Relaxed structures: Fd-3m YIr2(111) on R-3m PdCoO2(0001)

4 cells of YIr2(111) on 13 of PdCoO2(0001), with [1-10] along [52-70]; the film is strained by −4.4% and −4.4% in the plane and +4.1% along its normal. The learned potential PET-MAD placed the film on the substrate, for up to three pairs of terminations. DFT then relaxed up to 6 Å on each side of the interface, with the rest of the substrate held and the rest of the film rigid, and the same atoms of each slab alone.

The interface (26 Co, 48 Ir, 52 O, 26 Pd and 24 Y atoms), relaxed in r2SCAN+rVV10:
176
Lattice="-2.817 9.7584 0 -7.0425 -7.3188 0 0 0 38.4" pbc="T T F"
O -7.042 -4.059 7.553
O -4.225 -4.059 7.553
O -8.45 -1.619 7.553
O -5.633 -1.619 7.553
O -2.816 -1.619 7.553
O -7.042 0.821 7.553
O -4.225 0.821 7.553
O -1.407 0.821 7.553
O -8.45 3.26 7.553
O -5.633 3.26 7.553
O -2.816 3.26 7.553
O -4.225 5.7 7.553
O -2.816 8.139 7.553
Co -7.043 -5.685 8.42
Co -5.634 -3.245 8.42
Co -7.043 -0.806 8.42
Co -4.226 -0.806 8.42
Co -1.409 -0.806 8.42
Co -8.451 1.634 8.42
Co -5.634 1.634 8.42
Co -2.817 1.634 8.42
Co -7.043 4.073 8.42
Co -4.226 4.073 8.42
Co -1.409 4.073 8.42
Co -5.634 6.513 8.42
Co -2.817 6.513 8.42
O -7.041 -7.312 9.406
O -5.633 -4.872 9.406
O -7.041 -2.432 9.406
O -4.224 -2.432 9.406
O -8.45 0.007 9.406
O -5.633 0.007 9.406
O -2.816 0.007 9.406
O -7.041 2.447 9.406
O -4.224 2.447 9.406
O -1.407 2.447 9.406
O -5.633 4.886 9.406
O -2.816 4.886 9.406
O -4.224 7.326 9.406
Pd -7.04 -7.316 11.37
Pd -5.631 -4.876 11.37
Pd -7.04 -2.437 11.37
Pd -4.223 -2.437 11.37
Pd -8.448 0.003 11.37
Pd -5.631 0.003 11.37
Pd -2.814 0.003 11.37
Pd -7.04 2.442 11.37
Pd -4.223 2.442 11.37
Pd -1.406 2.442 11.37
Pd -5.631 4.882 11.37
Pd -2.814 4.882 11.37
Pd -4.223 7.322 11.37
O -5.641 -0.031 13.33
O -4.191 2.446 13.33
O -7.061 2.463 13.331
O -7.032 -7.309 13.378
O -5.628 -4.868 13.372
O -7.051 -2.44 13.371
O -4.234 -2.438 13.38
O -8.484 -0.012 13.359
O -2.783 -0.027 13.359
O -1.4 2.431 13.371
O -5.626 4.918 13.36
O -2.81 4.869 13.378
O -4.222 7.318 13.376
Co -7.04 -4.066 14.335
Co -4.222 -4.058 14.347
Co -8.457 -1.627 14.345
Co -5.644 -1.626 14.336
Co -2.818 -1.633 14.341
Co -7.065 0.811 14.258
Co -4.206 0.789 14.257
Co -1.399 0.807 14.345
Co -2.809 3.243 14.335
Co -8.443 3.265 14.336
Co -5.619 3.277 14.258
Co -4.216 5.691 14.341
Co -2.817 8.139 14.34
O -5.625 1.623 15.051
O -7.021 -5.674 15.323
O -5.659 -3.241 15.326
O -7.073 -0.767 15.275
O -4.238 -0.8 15.301
O -1.427 -0.812 15.31
O -8.431 1.635 15.301
O -2.838 1.575 15.275
O -4.226 4.047 15.299
O -1.402 4.041 15.321
O -6.986 4.072 15.275
O -5.62 6.483 15.312
O -2.8 6.527 15.311
Pd -5.665 1.654 17.032
Pd -6.387 -5.393 17.424
Pd -6.221 -2.797 17.413
Pd -2.078 -1.091 17.372
Pd -7.232 -0.468 17.422
Pd -3.018 1.329 17.416
Pd -1.503 3.373 17.402
Pd -6.686 4.078 17.417
Pd -5.055 6.101 17.375
Pd -2.761 7.225 17.376
Pd -4.631 -0.781 17.571
Pd -8.264 1.976 17.563
Pd -4.046 3.729 17.561
Y -4.225 -3.307 19.043
Y -0.764 0.431 19.039
Y -2.07 5.328 19.046
Y -5.62 1.617 19.424
Ir -4.232 7.323 19.7
Ir -6.287 -1.246 19.759
Ir -2.819 2.517 19.752
Ir -7.803 3.63 19.759
Y -7.044 -4.068 20.265
Y -3.484 -0.448 20.293
Y -8.493 0.804 20.281
Y -4.924 4.512 20.284
Ir -1.737 1.402 21.849
Ir -4.574 -4.665 21.905
Ir -7.761 -1.641 21.89
Ir -3.159 6.28 21.901
Ir -6.333 -6.502 22.042
Ir -2.815 -2.843 21.971
Ir -5.274 -2.243 21.998
Ir -1.046 -1.028 21.984
Ir -5.988 0.179 22.035
Ir -4.213 2.037 22
Ir -6.696 2.64 21.976
Ir -2.456 3.838 22.077
Y -7.034 -4.065 23.636
Y -3.508 -0.404 23.647
Y -8.456 0.802 23.645
Y -4.932 4.485 23.644
Ir -4.207 -3.258 24.226
Ir -0.724 0.396 24.225
Ir -5.636 1.631 24.229
Ir -2.118 5.313 24.227
Y -6.338 -1.216 24.836
Y -2.817 2.444 24.836
Y -7.747 3.663 24.836
Y -4.225 7.323 24.836
Ir -7.393 -5.497 26.516
Ir -5.624 -3.656 26.51
Ir -8.101 -3.049 26.495
Ir -3.872 -1.837 26.516
Ir -8.802 -0.617 26.516
Ir -2.103 0.003 26.51
Ir -4.579 0.61 26.495
Ir -7.033 1.223 26.51
Ir -9.509 1.83 26.495
Ir -5.28 3.042 26.516
Ir -3.512 4.883 26.51
Ir -5.988 5.49 26.495
Y -6.334 -1.22 28.152
Y -2.813 2.44 28.152
Y -7.742 3.659 28.152
Y -4.221 7.319 28.152
Ir -7.039 -4.06 28.697
Ir -3.517 -0.401 28.697
Ir -8.447 0.819 28.697
Ir -4.926 4.478 28.697
Y -4.218 -3.256 29.46
Y -0.697 0.404 29.46
Y -5.627 1.624 29.46
Y -2.106 5.283 29.46
Ir -5.971 -5.097 30.898
Ir -6.68 -2.638 30.914
Ir -2.449 -1.438 30.898
Ir -4.927 -0.82 30.905
Ir -7.379 -0.218 30.898
Ir -3.159 1.022 30.914
Ir -8.088 2.241 30.914
Ir -1.406 2.839 30.905
Ir -3.858 3.441 30.898
Ir -6.336 4.059 30.905
Ir -4.567 5.901 30.914
Ir -2.814 7.718 30.905

The strained slab of Fd-3m YIr2(111) alone (48 Ir and 24 Y atoms), relaxed in r2SCAN+rVV10:
72
Lattice="-2.817 9.7584 0 -7.0425 -7.3188 0 0 0 25.6" pbc="T T F"
Y -4.218 -3.257 6.822
Y -0.691 0.403 6.829
Y -5.616 1.625 6.832
Y -2.105 5.281 6.826
Ir -6.37 -1.206 7.523
Ir -2.85 2.459 7.524
Ir -7.781 3.678 7.525
Ir -4.259 7.334 7.523
Y -7.013 -4.078 8.218
Y -3.488 -0.423 8.216
Y -8.416 0.799 8.216
Y -4.901 4.463 8.221
Ir -5.203 -2.281 9.634
Ir -1.687 1.377 9.634
Ir -6.618 2.597 9.637
Ir -3.09 6.258 9.633
Ir -5.931 0.16 9.832
Ir -2.412 3.82 9.837
Ir -7.339 5.041 9.832
Ir -3.816 8.7 9.83
Ir -7.655 -1.64 9.926
Ir -4.138 2.023 9.923
Ir -9.067 3.245 9.928
Ir -5.542 6.901 9.931
Y -7.017 -4.072 11.523
Y -3.496 -0.412 11.521
Y -8.426 0.807 11.521
Y -4.904 4.466 11.525
Ir -4.238 -3.248 12.039
Ir -0.717 0.411 12.038
Ir -5.646 1.631 12.037
Ir -2.124 5.292 12.039
Y -6.337 -1.216 12.664
Y -2.816 2.443 12.664
Y -7.745 3.663 12.664
Y -4.224 7.323 12.664
Ir -7.392 -5.497 14.343
Ir -5.623 -3.656 14.338
Ir -8.099 -3.049 14.323
Ir -3.87 -1.837 14.343
Ir -8.8 -0.618 14.343
Ir -2.102 0.003 14.338
Ir -4.578 0.61 14.323
Ir -7.031 1.223 14.338
Ir -9.508 1.83 14.323
Ir -5.279 3.042 14.343
Ir -3.51 4.882 14.338
Ir -5.987 5.489 14.323
Y -6.333 -1.22 15.98
Y -2.811 2.439 15.98
Y -7.741 3.659 15.98
Y -4.22 7.319 15.98
Ir -7.037 -4.061 16.525
Ir -3.516 -0.401 16.525
Ir -8.446 0.819 16.525
Ir -4.925 4.478 16.525
Y -4.217 -3.256 17.288
Y -0.696 0.404 17.288
Y -5.626 1.623 17.288
Y -2.104 5.283 17.288
Ir -5.969 -5.097 18.726
Ir -6.678 -2.638 18.741
Ir -2.448 -1.438 18.726
Ir -4.926 -0.821 18.733
Ir -7.378 -0.218 18.726
Ir -3.157 1.021 18.741
Ir -8.087 2.241 18.741
Ir -1.405 2.839 18.733
Ir -3.856 3.441 18.726
Ir -6.334 4.059 18.733
Ir -4.566 5.901 18.741
Ir -2.813 7.718 18.733

The interface (26 Co, 48 Ir, 52 O, 26 Pd and 24 Y atoms), relaxed in r2SCAN+rVV10:
176
Lattice="-2.817 9.7584 0 -7.0425 -7.3188 0 0 0 38.4" pbc="T T F"
O -7.042 -4.059 6.926
O -4.225 -4.059 6.926
O -8.45 -1.619 6.926
O -5.633 -1.619 6.926
O -2.816 -1.619 6.926
O -7.042 0.821 6.926
O -4.225 0.821 6.926
O -1.407 0.821 6.926
O -8.45 3.26 6.926
O -5.633 3.26 6.926
O -2.816 3.26 6.926
O -4.225 5.7 6.926
O -2.816 8.139 6.926
Co -7.043 -5.685 7.793
Co -5.634 -3.245 7.793
Co -7.043 -0.806 7.793
Co -4.226 -0.806 7.793
Co -1.409 -0.806 7.793
Co -8.451 1.634 7.793
Co -5.634 1.634 7.793
Co -2.817 1.634 7.793
Co -7.043 4.073 7.793
Co -4.226 4.073 7.793
Co -1.409 4.073 7.793
Co -5.634 6.513 7.793
Co -2.817 6.513 7.793
O -7.041 -7.312 8.779
O -5.633 -4.872 8.779
O -7.041 -2.432 8.779
O -4.224 -2.432 8.779
O -8.45 0.007 8.779
O -5.633 0.007 8.779
O -2.816 0.007 8.779
O -7.041 2.447 8.779
O -4.224 2.447 8.779
O -1.407 2.447 8.779
O -5.633 4.886 8.779
O -2.816 4.886 8.779
O -4.224 7.326 8.779
Pd -7.04 -7.316 10.743
Pd -5.631 -4.876 10.743
Pd -7.04 -2.437 10.743
Pd -4.223 -2.437 10.743
Pd -8.448 0.003 10.743
Pd -5.631 0.003 10.743
Pd -2.814 0.003 10.743
Pd -7.04 2.442 10.743
Pd -4.223 2.442 10.743
Pd -1.406 2.442 10.743
Pd -5.631 4.882 10.743
Pd -2.814 4.882 10.743
Pd -4.223 7.322 10.743
O -5.638 -4.884 12.738
O -7.04 -2.439 12.741
O -4.226 -2.438 12.729
O -8.447 -0.003 12.73
O -5.624 -0.003 12.738
O -2.816 0.001 12.736
O -9.856 2.442 12.736
O -7.04 2.442 12.734
O -4.225 2.439 12.734
O -1.403 2.443 12.73
O -5.63 4.879 12.735
O -2.815 4.888 12.738
O -4.223 7.318 12.736
Co -7.046 -4.064 13.703
Co -4.228 -4.07 13.691
Co -8.445 -1.622 13.703
Co -5.63 -1.631 13.703
Co -2.82 -1.627 13.693
Co -7.034 0.812 13.692
Co -4.224 0.817 13.699
Co -1.405 0.819 13.694
Co -8.446 3.253 13.698
Co -5.631 3.254 13.702
Co -2.817 3.261 13.692
Co -4.225 5.691 13.699
Co -2.811 8.13 13.693
O -7.054 -5.684 14.642
O -4.224 -0.828 14.642
O -8.443 1.602 14.632
O -2.795 1.644 14.633
O -5.657 6.515 14.633
O -2.801 6.515 14.642
O -5.628 -3.262 14.665
O -7.032 -0.805 14.665
O -1.407 -0.812 14.67
O -5.642 1.639 14.658
O -7.027 4.07 14.659
O -4.227 4.053 14.658
O -1.416 4.07 14.666
Pd -6.905 -5.893 16.74
Pd -4.123 -0.581 16.732
Pd -8.361 1.494 16.721
Pd -2.767 1.788 16.719
Pd -5.798 6.481 16.718
Pd -3.068 6.48 16.732
Pd -5.725 -3.289 16.814
Pd -6.964 -0.87 16.818
Pd -1.41 -0.813 16.781
Pd -1.392 4.159 16.821
Pd -5.54 1.616 16.854
Pd -7.115 3.989 16.852
Pd -4.273 4.165 16.852
Ir -7.042 -2.439 18.92
Ir -3.77 0.944 18.885
Ir -8.55 2.78 18.891
Ir -4.57 6.016 18.887
Y -4.144 -1.963 19.034
Y -8.907 -0.182 19.039
Y -1.02 2.129 19.042
Y -5.639 3.249 19.128
Ir -2.507 0.108 20.918
Ir -4.465 7.533 20.932
Ir -2.877 9.447 20.933
Ir -5.924 -3.419 21.027
Ir -6.731 -0.976 21.021
Ir -1.408 4.416 21.03
Ir -3.835 5.003 21.04
Ir -5.013 0.832 21.053
Ir -7.423 1.472 21.076
Ir -3.191 2.594 21.102
Ir -8.055 3.942 21.055
Ir -6.275 5.688 21.101
Y -4.209 -1.604 22.541
Y -0.691 2.022 22.55
Y -2.126 6.92 22.537
Y -5.632 3.256 22.642
Ir -4.924 -4.436 23.326
Ir -1.409 -0.807 23.291
Ir -6.359 0.406 23.323
Ir -2.799 4.059 23.325
Y -7.043 -2.433 23.806
Y -3.515 1.204 23.825
Y -8.469 2.449 23.819
Y -4.912 6.115 23.825
Ir -6.339 -4.871 25.525
Ir -4.576 -3.043 25.527
Ir -2.817 -1.211 25.525
Ir -5.283 -0.604 25.522
Ir -7.747 0.008 25.525
Ir -1.054 0.617 25.527
Ir -5.984 1.837 25.527
Ir -1.762 3.056 25.522
Ir -4.226 3.668 25.525
Ir -6.691 4.275 25.522
Ir -2.463 5.496 25.527
Ir -3.17 7.935 25.522
Y -7.04 -2.433 27.169
Y -3.519 1.226 27.169
Y -8.448 2.446 27.169
Y -4.927 6.106 27.169
Ir -4.223 -1.618 27.794
Ir -0.702 2.042 27.794
Ir -5.632 3.261 27.794
Ir -2.111 6.921 27.794
Y -4.923 -4.468 28.282
Y -1.402 -0.809 28.282
Y -6.331 0.411 28.282
Y -2.81 4.07 28.282
Ir -6.668 -6.32 29.999
Ir -7.375 -3.848 30.023
Ir -3.147 -2.661 29.999
Ir -5.639 -2.037 30.024
Ir -8.076 -1.441 29.999
Ir -3.854 -0.189 30.023
Ir -8.784 1.031 30.023
Ir -2.118 1.623 30.024
Ir -4.555 2.218 29.999
Ir -7.048 2.843 30.024
Ir -5.263 4.691 30.023
Ir -3.526 6.502 30.024
Y -4.918 -4.472 31.511
Y -1.397 -0.813 31.511
Y -6.326 0.407 31.511
Y -2.805 4.067 31.511

The strained slab of Fd-3m YIr2(111) alone (48 Ir and 24 Y atoms), relaxed in r2SCAN+rVV10:
72
Lattice="-2.817 9.7584 0 -7.0425 -7.3188 0 0 0 25.92" pbc="T T F"
Ir -7.051 -2.452 6.644
Ir -3.529 1.208 6.643
Ir -8.457 2.429 6.644
Ir -4.936 6.091 6.645
Y -4.228 -1.632 6.999
Y -0.706 2.026 6.997
Y -5.634 3.25 7
Y -2.113 6.909 7
Ir -5.927 -3.511 8.654
Ir -2.406 0.147 8.652
Ir -7.332 1.371 8.654
Ir -3.811 5.029 8.652
Ir -6.649 -1.049 8.834
Ir -3.127 2.611 8.832
Ir -8.06 3.829 8.843
Ir -4.538 7.488 8.845
Ir -4.867 0.796 8.923
Ir -1.346 4.456 8.923
Ir -6.278 5.673 8.912
Ir -2.756 9.332 8.912
Y -4.197 -1.649 10.416
Y -0.676 2.01 10.412
Y -5.602 3.233 10.417
Y -2.081 6.894 10.416
Ir -4.927 -4.48 11.05
Ir -1.406 -0.82 11.051
Ir -6.336 0.4 11.051
Ir -2.815 4.059 11.051
Y -7.03 -2.449 11.616
Y -3.508 1.21 11.616
Y -8.438 2.431 11.616
Y -4.917 6.09 11.615
Ir -6.348 -4.873 13.288
Ir -4.585 -3.045 13.289
Ir -2.827 -1.213 13.288
Ir -5.293 -0.606 13.284
Ir -7.757 0.006 13.288
Ir -1.064 0.615 13.289
Ir -5.994 1.835 13.289
Ir -1.771 3.054 13.284
Ir -4.235 3.666 13.288
Ir -6.701 4.273 13.284
Ir -2.473 5.494 13.289
Ir -3.18 7.933 13.284
Y -7.049 -2.435 14.931
Y -3.528 1.224 14.931
Y -8.458 2.444 14.931
Y -4.937 6.104 14.931
Ir -4.233 -1.62 15.556
Ir -0.712 2.04 15.556
Ir -5.641 3.259 15.556
Ir -2.12 6.919 15.556
Y -4.932 -4.47 16.044
Y -1.411 -0.811 16.044
Y -6.341 0.409 16.044
Y -2.82 4.068 16.044
Ir -6.677 -6.322 17.762
Ir -7.385 -3.85 17.785
Ir -3.156 -2.663 17.762
Ir -5.648 -2.039 17.787
Ir -8.086 -1.443 17.762
Ir -3.864 -0.191 17.785
Ir -8.793 1.029 17.785
Ir -2.127 1.621 17.787
Ir -4.564 2.216 17.762
Ir -7.057 2.841 17.787
Ir -5.272 4.689 17.785
Ir -3.536 6.5 17.787
Y -4.927 -4.474 19.273
Y -1.406 -0.815 19.273
Y -6.336 0.405 19.273
Y -2.814 4.065 19.273
